Relaxed structures from a DFT study of one He atom in borophosphosilicate glass with three B and two P to 14 Si (modelled as Si28B6P4O75)

They can include metastable forms, forms that only their symmetry keeps from distorting, and reference structures, such as a clean host or a free molecule. Many lattices were held, and may come from another functional. Learned potentials proposed many of the starting structures, and made any amorphous part.

A cell of the film with one added He (6 B, 1 He, 75 O, 4 P and 28 Si atoms), relaxed in r2SCAN+rVV10:
114
Lattice="11.787 -0.1262 0.1582 -0.1263 11.8653 0.0899 0.1592 0.0905 11.5547" pbc="T T T"
Si 3.948 11.705 0.23
Si 10.933 9.624 0.252
O 9.704 10.629 0.493
O 4.927 1.136 0.581
Si 5.162 2.711 0.552
O 8.356 0.909 0.801
O 1.607 3.453 0.922
O 8.481 3.257 1.191
Si 5.651 7.284 1.322
He 2.013 7.536 1.276
O 3.841 10.712 1.492
B 8.632 1.951 1.631
O 4.647 8.495 1.598
O 11.247 8.809 1.597
O 4.985 5.878 1.838
O 0.036 0.179 1.868
O 5.407 3.425 2.017
O 7.078 7.583 1.984
B 4.183 9.619 2.217
P 2.24 3.17 2.337
O 2.971 1.923 2.455
O 3.164 4.46 2.571
P 4.753 4.646 2.766
B 8.135 7.346 2.799
O 8.976 1.758 2.919
B 11.493 8.796 2.914
O 8.574 6.079 3
O 1.066 3.366 3.321
O 0.078 7.752 3.325
O 8.771 8.403 3.423
O 8.324 11.028 3.55
P 11.669 11.472 3.502
O 4.015 9.642 3.584
O 10.466 4.37 3.671
O 11.417 9.93 3.727
Si 9.088 0.556 3.986
O 5.166 4.8 4.144
O 1.192 11.854 4.14
Si 9.337 5.396 4.25
O 6.488 9.209 4.223
O 10.677 0.275 4.299
Si 0.072 4.22 4.287
Si 8.049 9.595 4.253
O 0.772 5.631 4.697
Si 5.035 9.524 4.833
Si 11.728 6.914 4.927
O 10.172 6.486 5.139
O 8.253 4.655 5.168
O 8.357 1.048 5.308
Si 1.766 0.047 5.622
O 3.253 0.661 5.716
O 11.506 3.207 5.743
O 5.144 10.893 5.66
O 8.558 9.731 5.785
O 0.44 8.029 5.914
O 4.615 8.373 5.875
O 5.823 1.475 6.13
Si 4.708 0.325 6.339
O 1.547 10.424 6.323
O 0.738 1.029 6.358
Si 7.398 1.444 6.539
Si 7.782 4.443 6.698
Si 0.43 2.547 6.798
O 6.281 5.001 6.912
Si 1.184 8.991 6.975
B 8.53 9.092 6.999
O 7.836 2.884 7.075
O 1.823 3.302 7.111
O 8.536 7.735 7.062
O 2.531 8.249 7.436
Si 4.135 8.191 7.41
O 7.61 0.329 7.682
O 8.792 5.226 7.678
O 4.554 0.044 7.925
O 4.622 6.772 7.943
O 4.035 4.221 8.107
Si 5.233 5.297 8.087
O 8.507 9.798 8.163
O 10.224 -0.009 8.295
O 11.305 2.364 8.291
Si 8.96 6.709 8.257
O 0.207 9.152 8.254
Si 2.453 4.066 8.362
O 4.732 9.335 8.402
O 1.737 5.523 8.58
Si 8.569 11.351 8.607
O 10.488 6.899 8.713
Si 4.179 10.704 9.067
O 0.883 0.566 9.228
Si 11.167 1.001 9.164
O 2.576 10.555 9.308
O 5.988 5.239 9.521
O 7.985 6.969 9.528
Si 11.463 7.923 9.484
O 2.186 3.247 9.761
B 1.656 6.13 9.812
O 0.92 7.25 9.995
O 8.917 3.477 10.176
O 8.214 11.504 10.179
Si 1.622 11.463 10.268
Si 6.912 6.195 10.428
O 4.837 11.059 10.511
O 10.487 1.107 10.627
O 10.643 8.656 10.66
O 2.325 5.575 10.894
Si 2.606 3.991 11.137
O 0.661 10.517 11.124
O 2.761 0.394 11.177
Si 9.333 0.152 11.263
O 6.69 2.98 11.252
P 8.064 3.729 11.322
O 6.02 7.227 11.283
O 4.156 3.666 11.415
O 7.664 5.234 11.541

A cell of the film with one added He (6 B, 1 He, 75 O, 4 P and 28 Si atoms), relaxed in r2SCAN+rVV10:
114
Lattice="11.787 -0.1262 0.1582 -0.1263 11.8653 0.0899 0.1592 0.0905 11.5547" pbc="T T T"
Si 10.942 9.627 0.246
Si 3.948 11.693 0.223
O 9.713 10.63 0.494
O 4.931 1.119 0.581
Si 5.159 2.696 0.556
O 8.37 0.914 0.791
O 1.602 3.456 0.923
O 8.477 3.26 1.192
He 6.751 10.369 1.167
Si 5.622 7.265 1.321
O 3.828 10.689 1.476
B 8.639 1.954 1.626
O 4.592 8.454 1.605
O 11.273 8.813 1.586
O 4.969 5.844 1.808
O 0.05 0.178 1.863
O 5.398 3.4 2.027
O 7.038 7.566 2.004
B 4.158 9.599 2.212
P 2.231 3.156 2.335
O 2.955 1.904 2.442
O 3.16 4.437 2.59
P 4.75 4.63 2.763
B 8.114 7.338 2.795
O 8.986 1.757 2.913
B 11.512 8.798 2.904
O 8.568 6.075 2.991
O 1.058 3.351 3.321
O 0.101 7.754 3.314
O 8.759 8.401 3.401
O 8.343 11.027 3.54
P 11.68 11.472 3.497
O 4.007 9.643 3.58
O 10.465 4.372 3.664
O 11.424 9.929 3.72
Si 9.1 0.555 3.98
O 5.176 4.81 4.133
O 1.202 11.85 4.137
Si 9.338 5.4 4.241
O 6.486 9.229 4.206
Si 8.051 9.595 4.239
O 10.689 0.277 4.294
Si 0.069 4.218 4.281
O 0.773 5.628 4.688
Si 5.034 9.528 4.823
Si 11.736 6.915 4.915
O 10.177 6.496 5.12
O 8.258 4.663 5.168
O 8.364 1.043 5.301
Si 1.77 0.05 5.62
O 3.256 0.666 5.72
O 11.5 3.211 5.741
O 5.139 10.893 5.656
O 8.559 9.72 5.773
O 0.445 8.029 5.905
O 4.627 8.371 5.864
O 5.831 1.473 6.126
Si 4.713 0.327 6.337
O 0.741 1.036 6.349
O 1.548 10.427 6.322
Si 7.407 1.442 6.533
Si 7.788 4.442 6.697
Si 0.429 2.552 6.794
O 6.285 4.994 6.912
Si 1.189 8.99 6.968
B 8.532 9.086 6.989
O 7.847 2.882 7.065
O 1.818 3.311 7.111
O 8.538 7.729 7.059
O 2.539 8.25 7.423
Si 4.142 8.189 7.398
O 7.62 0.33 7.678
O 8.794 5.223 7.682
O 4.565 0.045 7.924
O 4.625 6.769 7.932
O 4.035 4.219 8.104
Si 5.235 5.294 8.083
O 0.213 9.146 8.248
O 8.51 9.796 8.151
O 10.234 -0.016 8.287
O 11.302 2.363 8.284
Si 8.96 6.708 8.258
Si 2.453 4.071 8.363
O 4.74 9.332 8.39
O 1.744 5.53 8.584
Si 8.578 11.347 8.6
O 10.488 6.898 8.716
Si 4.187 10.699 9.06
O 0.894 0.567 9.21
Si 11.175 0.997 9.154
O 2.583 10.551 9.296
O 5.984 5.241 9.521
O 7.982 6.972 9.526
Si 11.466 7.922 9.482
O 2.183 3.253 9.762
B 1.661 6.134 9.817
O 0.922 7.252 9.999
O 8.91 3.47 10.176
O 8.227 11.499 10.174
Si 1.63 11.463 10.252
Si 6.908 6.197 10.427
O 4.842 11.047 10.506
O 10.501 1.103 10.619
O 10.646 8.661 10.655
O 2.329 5.579 10.901
Si 2.605 3.992 11.14
O 0.665 10.523 11.108
O 2.768 0.393 11.163
Si 9.345 0.152 11.257
O 6.684 2.978 11.256
P 8.058 3.727 11.323
O 6.015 7.229 11.283
O 4.152 3.653 11.422
O 7.661 5.234 11.538

A cell of the film with one added He (6 B, 1 He, 75 O, 4 P and 28 Si atoms), relaxed in r2SCAN+rVV10:
114
Lattice="11.787 -0.1262 0.1582 -0.1263 11.8653 0.0899 0.1592 0.0905 11.5547" pbc="T T T"
Si 10.93 9.612 0.241
Si 3.955 11.692 0.213
Si 5.185 2.699 0.537
O 9.695 10.611 0.49
O 4.935 1.126 0.555
O 8.34 0.89 0.789
O 1.652 3.489 0.977
O 8.492 3.241 1.162
Si 5.643 7.267 1.289
O 3.861 10.696 1.475
B 8.628 1.937 1.611
O 4.619 8.458 1.581
O 11.26 8.802 1.584
O 4.966 5.835 1.717
O 0.043 0.172 1.857
O 5.449 3.398 2.008
O 7.047 7.54 2.006
B 4.18 9.595 2.199
P 2.289 3.16 2.379
O 2.998 1.897 2.46
O 3.234 4.424 2.661
P 4.826 4.653 2.728
B 8.129 7.315 2.79
O 8.973 1.747 2.899
B 11.51 8.793 2.901
O 8.602 6.055 2.969
O 0.11 7.753 3.312
O 1.121 3.35 3.372
O 8.763 8.379 3.404
O 8.341 11.009 3.522
P 11.671 11.468 3.492
O 4.013 9.622 3.565
O 10.502 4.355 3.663
O 11.417 9.924 3.715
Si 9.087 0.543 3.965
O 5.34 4.906 4.056
O 1.19 11.85 4.136
Si 9.36 5.379 4.226
O 6.488 9.213 4.202
Si 8.053 9.581 4.23
O 10.677 0.273 4.285
Si 0.1 4.22 4.3
O 0.795 5.637 4.697
Si 5.035 9.516 4.813
Si 11.742 6.915 4.912
O 8.274 4.645 5.149
O 10.187 6.48 5.109
He 3.606 3.263 5.217
O 8.345 1.025 5.284
Si 1.758 0.048 5.62
O 5.136 10.886 5.638
O 3.248 0.651 5.714
O 11.516 3.227 5.765
O 8.563 9.717 5.762
O 0.427 8.036 5.905
O 4.621 8.365 5.857
O 5.822 1.466 6.119
Si 4.707 0.315 6.326
O 1.534 10.427 6.324
O 0.736 1.039 6.352
Si 7.399 1.432 6.521
Si 7.793 4.433 6.675
Si 0.423 2.548 6.817
O 6.287 4.981 6.898
O 7.846 2.873 7.047
O 8.58 7.724 7.043
Si 1.179 8.988 6.968
B 8.544 9.079 6.977
O 1.81 3.295 7.165
O 2.53 8.242 7.411
Si 4.133 8.179 7.389
O 7.616 0.327 7.672
O 8.804 5.213 7.657
O 4.56 0.031 7.912
O 4.621 6.758 7.915
O 4.04 4.21 8.116
Si 5.24 5.287 8.074
O 8.495 9.786 8.14
Si 8.989 6.693 8.237
O 10.226 -0.035 8.295
O 11.277 2.349 8.293
O 0.211 9.141 8.254
Si 2.46 4.066 8.399
O 4.727 9.32 8.387
O 1.76 5.531 8.613
Si 8.565 11.334 8.595
O 10.516 6.872 8.708
Si 4.177 10.691 9.051
O 0.883 0.57 9.226
Si 11.158 0.985 9.164
O 2.573 10.552 9.291
O 5.999 5.249 9.506
O 8.013 6.961 9.504
Si 11.472 7.911 9.484
O 2.193 3.263 9.807
B 1.675 6.142 9.841
O 0.932 7.259 10.014
O 8.93 3.475 10.148
O 8.206 11.479 10.168
Si 1.621 11.456 10.257
Si 6.935 6.199 10.406
O 4.837 11.043 10.493
O 10.475 1.086 10.625
O 10.637 8.643 10.651
O 2.344 5.597 10.93
O 0.651 10.511 11.104
O 2.763 0.377 11.171
O 6.703 2.969 11.221
Si 2.628 4.013 11.174
Si 9.319 0.129 11.256
P 8.076 3.721 11.295
O 6.062 7.254 11.253
O 4.18 3.676 11.428
O 7.675 5.226 11.519

A cell of the film with one added He (6 B, 1 He, 75 O, 4 P and 28 Si atoms), relaxed in r2SCAN+rVV10:
114
Lattice="11.787 -0.1262 0.1582 -0.1263 11.8653 0.0899 0.1592 0.0905 11.5547" pbc="T T T"
Si 3.939 11.711 0.228
Si 10.916 9.635 0.256
O 9.687 10.64 0.497
O 4.911 1.148 0.57
Si 5.158 2.721 0.553
O 8.346 0.922 0.818
O 1.608 3.453 0.943
O 8.475 3.272 1.195
Si 5.631 7.283 1.341
O 3.85 10.711 1.486
B 8.622 1.968 1.642
O 4.597 8.47 1.623
O 11.234 8.823 1.601
O 4.995 5.865 1.857
O 11.808 0.068 2.033
O 5.407 3.413 2.027
O 7.052 7.603 2.008
B 4.164 9.618 2.224
P 2.237 3.171 2.359
O 2.961 1.919 2.481
O 3.169 4.454 2.593
P 4.759 4.633 2.783
B 8.119 7.363 2.81
O 8.963 1.781 2.932
B 11.48 8.814 2.918
O 8.568 6.097 3
He 5.886 0.705 3.207
O 1.063 3.378 3.341
O 0.078 7.774 3.329
O 8.757 8.419 3.433
P 11.653 11.489 3.509
O 4.003 9.665 3.591
O 8.334 11.045 3.553
O 10.462 4.388 3.68
O 11.39 9.947 3.732
Si 9.08 0.577 3.996
O 1.179 11.86 4.145
O 5.176 4.777 4.16
O 6.478 9.248 4.227
O 10.671 0.302 4.309
Si 0.067 4.24 4.3
Si 9.331 5.415 4.252
Si 8.042 9.617 4.26
O 0.766 5.653 4.704
Si 5.023 9.544 4.839
Si 11.721 6.935 4.931
O 10.165 6.508 5.139
O 8.244 4.679 5.171
O 8.342 1.06 5.317
Si 1.752 0.065 5.626
O 3.239 0.682 5.712
O 5.122 10.904 5.681
O 11.5 3.234 5.761
O 8.548 9.753 5.794
O 0.425 8.053 5.919
O 4.609 8.381 5.872
O 5.807 1.492 6.132
Si 4.69 0.346 6.344
O 1.537 10.444 6.336
O 0.726 1.049 6.362
Si 7.381 1.464 6.544
Si 7.768 4.467 6.699
Si 0.421 2.564 6.812
O 6.268 5.027 6.913
Si 1.173 9.009 6.983
B 8.515 9.115 7.008
O 7.818 2.907 7.072
O 1.816 3.313 7.133
O 8.527 7.758 7.073
Si 4.124 8.207 7.407
O 2.521 8.263 7.434
O 7.59 0.358 7.696
O 8.775 5.247 7.685
O 4.527 0.074 7.931
O 4.611 6.793 7.952
O 4.028 4.239 8.118
Si 5.224 5.318 8.093
O 8.479 9.822 8.171
O 10.205 0.009 8.306
O 11.293 2.378 8.302
Si 8.947 6.729 8.266
O 0.199 9.164 8.265
Si 2.448 4.079 8.382
O 4.719 9.36 8.39
O 1.73 5.534 8.604
Si 8.547 11.374 8.618
O 10.478 6.911 8.719
Si 4.161 10.723 9.063
O 0.868 0.578 9.236
Si 11.152 1.015 9.175
O 2.56 10.567 9.309
O 5.982 5.259 9.526
O 7.975 6.992 9.539
Si 11.451 7.934 9.493
O 2.187 3.26 9.782
B 1.642 6.142 9.835
O 0.906 7.263 10.01
O 8.912 3.489 10.179
O 8.195 11.527 10.191
Si 1.607 11.471 10.273
Si 6.904 6.212 10.437
O 4.825 11.07 10.505
O 10.474 1.121 10.639
O 10.626 8.667 10.665
O 2.303 5.589 10.924
O 0.645 10.526 11.127
O 2.747 0.394 11.187
Si 2.6 4.006 11.159
Si 9.318 0.167 11.274
O 6.685 2.992 11.253
P 8.059 3.742 11.325
O 6.008 7.234 11.302
O 4.155 3.693 11.433
O 7.66 5.247 11.545
